Relaxed structures from a DFT study of CH2C(CH2)CHO adsorbed on Ru(10-11)

They can include metastable forms and reference structures, such as a clean host or a free molecule. Learned potentials proposed many of the starting structures, and made any amorphous part.

A slab (C4H5ORu56), relaxed in rev-vdW-DF2 with the first 28 atoms held:
66
Lattice="9.7555 0 0 -4.8777 9.4871 0 0 0 22.5" pbc="T T F"
Ru 3.493 0 6
Ru 8.371 1.355 6
Ru 3.493 2.711 6
Ru -1.385 4.066 6
Ru 3.493 5.421 6
Ru -1.385 6.777 6
Ru 3.493 8.132 6
Ru 0.866 0 6.343
Ru 5.743 1.355 6.343
Ru 0.866 2.711 6.343
Ru 5.744 4.066 6.343
Ru 0.866 5.421 6.343
Ru 5.744 6.777 6.343
Ru 0.866 8.132 6.343
Ru 7.241 0 8.058
Ru 2.363 1.355 8.058
Ru 7.241 2.711 8.058
Ru 2.363 4.066 8.058
Ru -2.515 5.421 8.058
Ru 2.363 6.777 8.058
Ru -2.515 8.132 8.058
Ru 4.614 0 8.401
Ru -0.264 1.355 8.401
Ru 4.614 2.711 8.401
Ru -0.264 4.066 8.401
Ru 4.614 5.421 8.401
Ru -0.264 6.777 8.401
Ru 4.614 8.132 8.401
Ru 6.108 1.37 10.128
Ru 6.094 4.069 10.114
Ru 6.1 6.775 10.145
Ru 1.228 0.014 10.153
Ru 1.226 2.722 10.17
Ru 1.209 5.418 10.166
Ru 1.222 8.141 10.162
Ru 8.349 0.013 10.474
Ru 3.489 1.358 10.477
Ru 8.356 2.714 10.49
Ru 3.461 4.074 10.486
Ru -1.408 5.416 10.494
Ru 3.453 6.781 10.481
Ru -1.4 8.135 10.485
Ru 4.994 0.013 12.132
Ru 0.17 1.337 12.135
Ru 5.022 2.712 12.122
Ru 5.028 5.421 12.138
Ru 0.141 6.799 12.146
Ru 5.031 8.11 12.104
Ru 0.136 4.063 12.197
Ru 2.41 2.745 12.44
Ru 2.363 5.44 12.424
Ru -2.53 6.788 12.415
Ru -2.488 9.449 12.435
Ru 7.182 4.121 12.51
Ru 2.364 8.132 12.456
Ru 7.211 1.35 12.554
O -1.116 3.841 14.005
C 0.336 1.28 14.258
C 8.632 1.391 14.291
C 7.97 2.692 14.303
C 7.69 0.275 14.384
H 3.287 8.758 14.477
H 0.722 0.34 14.677
H 0.854 2.158 14.672
H 7.156 2.834 15.028
H 6.837 0.394 15.06

A slab (C4H5ORu56), relaxed in rev-vdW-DF2 with the first 28 atoms held:
66
Lattice="9.7555 0 0 -4.8777 9.4871 0 0 0 22.5" pbc="T T F"
Ru 3.493 0 6
Ru 8.371 1.355 6
Ru 3.493 2.711 6
Ru -1.385 4.066 6
Ru 3.493 5.421 6
Ru -1.385 6.777 6
Ru 3.493 8.132 6
Ru 0.866 0 6.343
Ru 5.743 1.355 6.343
Ru 0.866 2.711 6.343
Ru 5.744 4.066 6.343
Ru 0.866 5.421 6.343
Ru 5.744 6.777 6.343
Ru 0.866 8.132 6.343
Ru 7.241 0 8.058
Ru 2.363 1.355 8.058
Ru 7.241 2.711 8.058
Ru 2.363 4.066 8.058
Ru -2.515 5.421 8.058
Ru 2.363 6.777 8.058
Ru -2.515 8.132 8.058
Ru 4.614 0 8.401
Ru -0.264 1.355 8.401
Ru 4.614 2.711 8.401
Ru -0.264 4.066 8.401
Ru 4.614 5.421 8.401
Ru -0.264 6.777 8.401
Ru 4.614 8.132 8.401
Ru 6.091 1.366 10.147
Ru 1.224 2.712 10.139
Ru 6.104 4.082 10.148
Ru 6.103 6.779 10.128
Ru 1.213 0.006 10.152
Ru 1.229 5.441 10.171
Ru 1.219 8.137 10.155
Ru 8.342 0.009 10.488
Ru 3.475 1.359 10.489
Ru 8.353 2.722 10.489
Ru 3.456 4.069 10.485
Ru -1.393 5.414 10.476
Ru 3.477 6.793 10.481
Ru -1.41 8.139 10.486
Ru 4.999 0.021 12.146
Ru 4.997 2.724 12.143
Ru 5.007 5.429 12.139
Ru 5.04 8.121 12.141
Ru 0.105 1.331 12.153
Ru 0.146 4.084 12.194
Ru 0.108 6.818 12.152
Ru 2.341 0 12.418
Ru 7.198 1.354 12.417
Ru 2.375 2.667 12.445
Ru 2.354 8.178 12.418
Ru 7.195 4.045 12.458
Ru 2.412 5.478 12.51
Ru -2.549 6.788 12.523
O -1.054 6.278 13.926
C -0.878 4.909 14.005
C 0.755 3.007 14.189
C 0.482 4.436 14.295
H -0.015 2.296 14.521
H -1.722 4.37 14.519
C 1.587 5.377 14.501
H 1.756 2.715 14.594
H 1.28 6.355 14.886
H 2.432 4.953 15.064

A slab (C4H5ORu56), relaxed in rev-vdW-DF2 with the first 28 atoms held:
66
Lattice="9.7555 0 0 -4.8777 9.4871 0 0 0 22.5" pbc="T T F"
Ru 3.493 0 6
Ru 8.371 1.355 6
Ru 3.493 2.711 6
Ru -1.385 4.066 6
Ru 3.493 5.421 6
Ru -1.385 6.777 6
Ru 3.493 8.132 6
Ru 0.866 0 6.343
Ru 5.743 1.355 6.343
Ru 0.866 2.711 6.343
Ru 5.744 4.066 6.343
Ru 0.866 5.421 6.343
Ru 5.744 6.777 6.343
Ru 0.866 8.132 6.343
Ru 7.241 0 8.058
Ru 2.363 1.355 8.058
Ru 7.241 2.711 8.058
Ru 2.363 4.066 8.058
Ru -2.515 5.421 8.058
Ru 2.363 6.777 8.058
Ru -2.515 8.132 8.058
Ru 4.614 0 8.401
Ru -0.264 1.355 8.401
Ru 4.614 2.711 8.401
Ru -0.264 4.066 8.401
Ru 4.614 5.421 8.401
Ru -0.264 6.777 8.401
Ru 4.614 8.132 8.401
Ru 1.225 0.008 10.15
Ru 6.105 6.782 10.144
Ru 1.228 8.152 10.145
Ru 6.097 1.357 10.164
Ru 1.213 2.716 10.154
Ru 6.084 4.076 10.152
Ru 1.224 5.417 10.167
Ru 8.353 0.004 10.488
Ru 3.484 1.355 10.505
Ru 8.336 2.707 10.493
Ru 3.461 4.077 10.503
Ru -1.403 5.423 10.476
Ru 3.47 6.781 10.483
Ru -1.39 8.148 10.457
Ru 0.144 1.353 12.142
Ru 5.004 2.745 12.143
Ru 0.132 4.046 12.139
Ru 5.017 5.436 12.144
Ru 0.092 6.757 12.094
Ru 4.997 8.138 12.132
Ru 5.026 0.034 12.188
Ru 7.261 1.405 12.433
Ru 2.337 2.71 12.427
Ru 7.223 4.08 12.42
Ru 2.429 8.09 12.441
Ru 2.339 0.024 12.474
Ru 2.373 5.443 12.502
Ru -2.553 6.758 12.461
C -1.745 8.104 14.105
C 0.483 6.887 14.154
O 1.872 6.904 14.152
C -0.263 8.155 14.15
C 0.411 9.425 14.32
H -2.182 7.162 14.545
H 0.048 6.06 14.736
H -2.24 8.94 14.656
H 1.43 9.374 14.725
H 4.69 0.746 14.752

A slab (C4H5ORu56), relaxed in rev-vdW-DF2 with the first 28 atoms held:
66
Lattice="9.7555 0 0 -4.8777 9.4871 0 0 0 22.5" pbc="T T F"
Ru 3.493 0 6
Ru 8.371 1.355 6
Ru 3.493 2.711 6
Ru -1.385 4.066 6
Ru 3.493 5.421 6
Ru -1.385 6.777 6
Ru 3.493 8.132 6
Ru 0.866 0 6.343
Ru 5.743 1.355 6.343
Ru 0.866 2.711 6.343
Ru 5.744 4.066 6.343
Ru 0.866 5.421 6.343
Ru 5.744 6.777 6.343
Ru 0.866 8.132 6.343
Ru 7.241 0 8.058
Ru 2.363 1.355 8.058
Ru 7.241 2.711 8.058
Ru 2.363 4.066 8.058
Ru -2.515 5.421 8.058
Ru 2.363 6.777 8.058
Ru -2.515 8.132 8.058
Ru 4.614 0 8.401
Ru -0.264 1.355 8.401
Ru 4.614 2.711 8.401
Ru -0.264 4.066 8.401
Ru 4.614 5.421 8.401
Ru -0.264 6.777 8.401
Ru 4.614 8.132 8.401
Ru 1.225 0.006 10.142
Ru 1.211 5.424 10.148
Ru 6.094 6.788 10.147
Ru 1.227 8.137 10.134
Ru 6.109 1.355 10.165
Ru 1.244 2.712 10.161
Ru 6.103 4.071 10.162
Ru 8.342 0 10.472
Ru 3.5 1.372 10.491
Ru -1.403 2.726 10.47
Ru 3.476 4.062 10.495
Ru -1.41 5.429 10.485
Ru 3.468 6.783 10.486
Ru -1.405 8.156 10.488
Ru 0.102 1.367 12.127
Ru 0.154 4.058 12.135
Ru 4.998 5.458 12.132
Ru 0.126 6.769 12.139
Ru 5.016 8.143 12.138
Ru 4.953 0.007 12.188
Ru 5.033 2.783 12.166
Ru 7.274 4.143 12.434
Ru 2.329 5.426 12.417
Ru -2.537 6.781 12.419
Ru 2.346 8.108 12.412
Ru 7.311 1.331 12.5
Ru 2.366 2.729 12.502
Ru -2.573 9.433 12.485
O 2.946 1.189 14.005
C 4.25 0.706 14.158
C 5.339 1.662 14.333
C 5.081 3.079 14.314
C 6.69 1.165 14.546
H 4.098 3.426 14.648
H 5.902 3.7 14.703
H -0.599 9.31 14.814
H 6.753 0.125 14.893
H 7.354 1.835 15.11

A slab (C4H5ORu56), relaxed in rev-vdW-DF2 with the first 28 atoms held:
66
Lattice="9.7555 0 0 -4.8777 9.4871 0 0 0 22.5" pbc="T T F"
Ru 3.493 0 6
Ru 8.371 1.355 6
Ru 3.493 2.711 6
Ru -1.385 4.066 6
Ru 3.493 5.421 6
Ru -1.385 6.777 6
Ru 3.493 8.132 6
Ru 0.866 0 6.343
Ru 5.743 1.355 6.343
Ru 0.866 2.711 6.343
Ru 5.744 4.066 6.343
Ru 0.866 5.421 6.343
Ru 5.744 6.777 6.343
Ru 0.866 8.132 6.343
Ru 7.241 0 8.058
Ru 2.363 1.355 8.058
Ru 7.241 2.711 8.058
Ru 2.363 4.066 8.058
Ru -2.515 5.421 8.058
Ru 2.363 6.777 8.058
Ru -2.515 8.132 8.058
Ru 4.614 0 8.401
Ru -0.264 1.355 8.401
Ru 4.614 2.711 8.401
Ru -0.264 4.066 8.401
Ru 4.614 5.421 8.401
Ru -0.264 6.777 8.401
Ru 4.614 8.132 8.401
Ru 1.219 0.011 10.104
Ru 6.1 4.073 10.146
Ru 1.211 5.422 10.149
Ru 6.092 6.791 10.15
Ru 6.119 1.362 10.166
Ru 1.231 2.71 10.151
Ru 1.231 8.147 10.156
Ru 8.366 0.003 10.474
Ru 3.486 1.355 10.502
Ru 8.34 2.72 10.478
Ru 3.48 4.062 10.484
Ru -1.411 5.425 10.484
Ru 3.461 6.787 10.479
Ru -1.407 8.152 10.492
Ru 0.168 1.347 12.129
Ru 0.133 4.063 12.146
Ru 4.991 5.449 12.135
Ru 0.132 6.765 12.14
Ru 5.048 8.153 12.13
Ru 4.983 2.736 12.167
Ru 0.109 9.475 12.165
Ru 7.244 4.123 12.41
Ru 2.33 5.436 12.416
Ru -2.538 6.748 12.42
Ru 2.385 8.093 12.423
Ru 7.314 1.366 12.514
Ru 2.348 2.755 12.46
Ru -2.522 9.466 12.598
C 4.394 2.613 14.235
C 4.516 0.092 14.284
C 5.178 1.394 14.324
O 3.163 0.043 14.383
C 6.62 1.439 14.543
H 3.315 2.47 14.492
H 4.802 3.49 14.748
H 0.16 8.755 14.797
H 7.041 0.55 15.034
H 6.985 2.371 14.995
